Relaxed structures: P63/mmc Na3Sb(0001) on R-3m CaCN2(01-12)

4 cells of Na3Sb(0001) on 5 of CaCN2(01-12), with [11-20] along [01-1-1]; the film is strained by +1.5% and −0.1% in the plane and +0.1% along its normal. The learned potential PET-MAD placed the film on the substrate, for up to three pairs of terminations. DFT then relaxed up to 6 Å on each side of the interface, with the rest of the substrate held and the rest of the film rigid, and the same atoms of each slab alone.

The interface (35 C, 35 Ca, 70 N, 60 Na and 20 Sb atoms), relaxed in r2SCAN+rVV10:
220
Lattice="0 5.3789 0 -18.3345 0 0 0 0 56" pbc="T T F"
N -16.499 1.681 6.984
N -12.832 1.681 6.984
N -9.165 1.681 6.984
N -5.499 1.681 6.984
N -1.832 1.681 6.984
C -16.498 0.521 7.349
C -12.832 0.521 7.349
C -9.165 0.521 7.349
C -5.498 0.521 7.349
C -1.831 0.521 7.349
Ca -18.331 3.148 7.426
Ca -14.664 3.148 7.426
Ca -10.997 3.148 7.426
Ca -7.33 3.148 7.426
Ca -3.663 3.148 7.426
N -16.498 4.724 7.739
N -12.831 4.724 7.739
N -9.164 4.724 7.739
N -5.497 4.724 7.739
N -1.83 4.724 7.739
N -14.668 2.965 9.826
N -11.001 2.965 9.826
N -7.334 2.965 9.826
N -3.667 2.965 9.826
N 0 2.965 9.826
Ca -16.499 4.524 10.246
Ca -12.832 4.524 10.246
Ca -9.165 4.524 10.246
Ca -5.499 4.524 10.246
Ca -1.832 4.524 10.246
C -14.667 1.831 10.287
C -11.001 1.831 10.287
C -7.334 1.831 10.287
C -3.667 1.831 10.287
C 0 1.831 10.287
N -14.667 0.696 10.748
N -11 0.696 10.748
N -7.333 0.696 10.748
N -3.666 0.696 10.748
N 0.001 0.696 10.748
N -16.501 4.2 12.707
N -12.834 4.2 12.707
N -9.167 4.2 12.707
N -5.5 4.2 12.707
N -1.833 4.2 12.707
Ca -14.668 0.379 13.191
Ca -11.001 0.379 13.191
Ca -7.334 0.379 13.191
Ca -3.667 0.379 13.191
Ca 0 0.379 13.191
C -16.501 3.069 13.191
C -12.834 3.069 13.191
C -9.167 3.069 13.191
C -5.5 3.069 13.191
C -1.833 3.069 13.191
N -16.501 1.938 13.675
N -12.834 1.938 13.675
N -9.167 1.938 13.675
N -5.5 1.938 13.675
N -1.833 1.938 13.675
N -14.668 0.071 15.626
N -11.001 0.071 15.626
N -7.334 0.071 15.626
N -3.667 0.071 15.626
N 0 0.071 15.626
Ca -16.501 1.629 16.11
Ca -12.834 1.629 16.11
Ca -9.167 1.629 16.11
Ca -5.5 1.629 16.11
Ca -1.833 1.629 16.11
C -14.668 4.319 16.11
C -11.001 4.319 16.11
C -7.334 4.319 16.11
C -3.667 4.319 16.11
C 0 4.319 16.11
N -14.668 3.188 16.594
N -11.001 3.188 16.594
N -7.334 3.188 16.594
N -3.667 3.188 16.594
N 0 3.188 16.594
N -16.501 1.321 18.545
N -12.834 1.321 18.545
N -9.167 1.321 18.545
N -5.5 1.321 18.545
N -1.833 1.321 18.545
C -16.501 0.19 19.029
C -12.834 0.19 19.029
C -9.167 0.19 19.029
C -5.5 0.19 19.029
C -1.833 0.19 19.029
Ca -14.668 2.879 19.029
Ca -11.001 2.879 19.029
Ca -7.334 2.879 19.029
Ca -3.667 2.879 19.029
Ca 0 2.879 19.029
N -16.501 4.438 19.514
N -12.834 4.438 19.514
N -9.167 4.438 19.514
N -5.5 4.438 19.514
N -1.833 4.438 19.514
N -0.017 2.575 21.431
N -14.623 2.559 21.475
N -7.372 2.595 21.506
N -3.674 2.597 21.459
N -11.004 2.656 21.48
C -18.321 1.416 21.826
C -14.679 1.426 21.945
C -3.669 1.44 21.866
C -11.006 1.514 21.925
Ca -16.484 4.079 21.899
Ca -1.833 4.123 21.932
Ca -5.521 4.153 21.921
C -7.359 1.458 21.971
Ca -12.841 4.192 21.956
Ca -9.184 4.186 22.002
N -18.284 0.258 22.225
N -3.668 0.284 22.274
N -14.737 0.292 22.412
N -7.344 0.32 22.431
N -11.011 0.373 22.378
N -16.6 3.89 24.316
N -5.412 4.003 24.346
N -12.776 4.066 24.441
N -1.775 1.7 24.458
C -1.77 2.903 24.54
Ca -18.263 0.263 24.601
N -9.292 4.082 24.602
N -1.76 4.141 24.611
Ca -3.621 0.244 24.688
C -5.448 2.828 24.702
C -12.944 2.869 24.696
Ca -11.088 0.41 24.803
C -16.541 2.772 24.828
C -9.157 2.872 24.844
Ca -7.28 0.091 24.897
Ca -14.773 5.37 24.857
N -13.115 1.69 24.958
N -9.043 1.692 25.12
N -5.48 1.658 25.055
N -16.482 1.655 25.324
Na -14.108 2.05 27.14
Na -1.407 4.002 27.096
Na -9.803 3.998 27.186
Na -5.096 1.862 27.339
Na -17.319 1.703 27.844
Na -8.301 1.59 28.204
Sb -15.811 4.432 28.424
Sb -2.198 1.42 28.512
Sb -6.765 4.354 28.485
Sb -11.294 1.559 28.561
Na -12.794 4.349 28.878
Na -3.74 4.234 29.217
Na -0.313 4.468 30.04
Na -14.577 1.624 30.109
Na -5.517 1.544 30.226
Na -9.687 4.385 30.169
Na -2.115 1.647 31.645
Na -11.341 1.652 31.666
Na -15.828 4.331 31.671
Na -6.799 4.293 31.717
Na -17.423 1.652 33.271
Sb -14.361 1.652 33.272
Na -8.256 1.652 33.271
Sb -5.193 1.652 33.272
Na -12.839 4.342 33.271
Sb -9.777 4.342 33.272
Na -3.672 4.342 33.271
Sb -0.61 4.342 33.272
Na -11.313 1.652 34.84
Na -2.146 1.652 34.84
Na -15.897 4.341 34.84
Na -6.73 4.341 34.84
Na -14.372 1.651 36.419
Na -5.205 1.651 36.419
Na -9.788 4.341 36.419
Na -0.621 4.341 36.419
Na -17.429 1.651 37.988
Sb -11.323 1.651 37.988
Na -8.262 1.651 37.988
Sb -2.156 1.651 37.988
Sb -15.906 4.341 37.988
Na -12.845 4.341 37.988
Sb -6.739 4.341 37.988
Na -3.678 4.341 37.988
Na -14.371 1.651 39.558
Na -5.204 1.651 39.558
Na -9.788 4.341 39.558
Na -0.621 4.341 39.558
Na -11.313 1.652 41.136
Na -2.146 1.652 41.136
Na -15.897 4.341 41.136
Na -6.729 4.341 41.136
Na -17.423 1.652 42.705
Sb -14.361 1.652 42.706
Na -8.256 1.652 42.705
Sb -5.193 1.652 42.706
Na -12.839 4.342 42.705
Sb -9.777 4.342 42.706
Na -3.672 4.342 42.705
Sb -0.61 4.342 42.706
Na -11.313 1.652 44.275
Na -2.146 1.652 44.275
Na -15.897 4.341 44.275
Na -6.73 4.341 44.275
Na -14.376 1.647 45.788
Na -5.208 1.647 45.788
Na -9.792 4.337 45.788
Na -0.625 4.337 45.788
Na -17.436 1.651 47.295
Na -8.269 1.651 47.295
Na -12.852 4.34 47.295
Na -3.685 4.34 47.295
Sb -11.336 1.652 47.458
Sb -2.169 1.652 47.458
Sb -15.919 4.341 47.458
Sb -6.752 4.341 47.458
Na -14.367 1.653 48.849
Na -5.2 1.653 48.849
Na -9.783 4.342 48.849
Na -0.616 4.342 48.849

The strained slab of P63/mmc Na3Sb(0001) alone (60 Na and 20 Sb atoms), relaxed in r2SCAN+rVV10:
80
Lattice="0 5.3789 0 -18.3345 0 0 0 0 35.84" pbc="T T F"
Na -14.423 1.685 7.064
Na -5.263 1.685 7.064
Na -9.861 4.378 7.06
Na -0.676 4.366 7.064
Sb -6.812 4.369 8.448
Sb -11.396 1.686 8.45
Sb -2.228 1.678 8.454
Sb -15.979 4.37 8.453
Na -17.497 1.684 8.618
Na -8.329 1.678 8.61
Na -12.912 4.375 8.632
Na -3.744 4.367 8.616
Na -14.434 1.686 10.115
Na -5.249 1.674 10.115
Na -9.826 4.361 10.113
Na -0.678 4.381 10.113
Na -11.372 1.683 11.62
Na -2.193 1.684 11.626
Na -15.951 4.368 11.625
Na -6.784 4.369 11.623
Na -17.472 1.686 13.202
Sb -14.41 1.687 13.203
Na -8.305 1.686 13.202
Sb -5.243 1.687 13.203
Na -12.889 4.376 13.202
Sb -9.826 4.376 13.203
Na -3.721 4.376 13.202
Sb -0.659 4.376 13.203
Na -11.363 1.686 14.771
Na -2.195 1.686 14.771
Na -15.946 4.375 14.771
Na -6.779 4.375 14.771
Na -14.421 1.685 16.35
Na -5.254 1.685 16.35
Na -9.838 4.375 16.35
Na -0.67 4.375 16.35
Na -17.478 1.685 17.919
Sb -11.372 1.686 17.919
Na -8.311 1.685 17.919
Sb -2.205 1.686 17.919
Sb -15.956 4.375 17.919
Na -12.895 4.375 17.919
Sb -6.788 4.375 17.919
Na -3.727 4.375 17.919
Na -14.421 1.686 19.489
Na -5.254 1.686 19.489
Na -9.837 4.375 19.489
Na -0.67 4.375 19.489
Na -11.362 1.686 21.067
Na -2.195 1.686 21.067
Na -15.946 4.376 21.067
Na -6.779 4.376 21.067
Na -17.472 1.686 22.636
Sb -14.41 1.687 22.637
Na -8.305 1.686 22.636
Sb -5.243 1.687 22.637
Na -12.889 4.376 22.636
Sb -9.826 4.376 22.637
Na -3.721 4.376 22.636
Sb -0.659 4.376 22.637
Na -11.363 1.686 24.206
Na -2.195 1.686 24.206
Na -15.946 4.375 24.206
Na -6.779 4.375 24.206
Na -14.425 1.682 25.719
Na -5.258 1.682 25.719
Na -9.841 4.371 25.719
Na -0.674 4.371 25.719
Na -17.485 1.685 27.226
Na -8.318 1.685 27.226
Na -12.902 4.374 27.226
Na -3.735 4.374 27.226
Sb -11.385 1.686 27.389
Sb -2.218 1.686 27.389
Sb -15.969 4.375 27.389
Sb -6.801 4.375 27.389
Na -14.416 1.687 28.78
Na -5.249 1.687 28.78
Na -9.833 4.377 28.78
Na -0.665 4.377 28.78
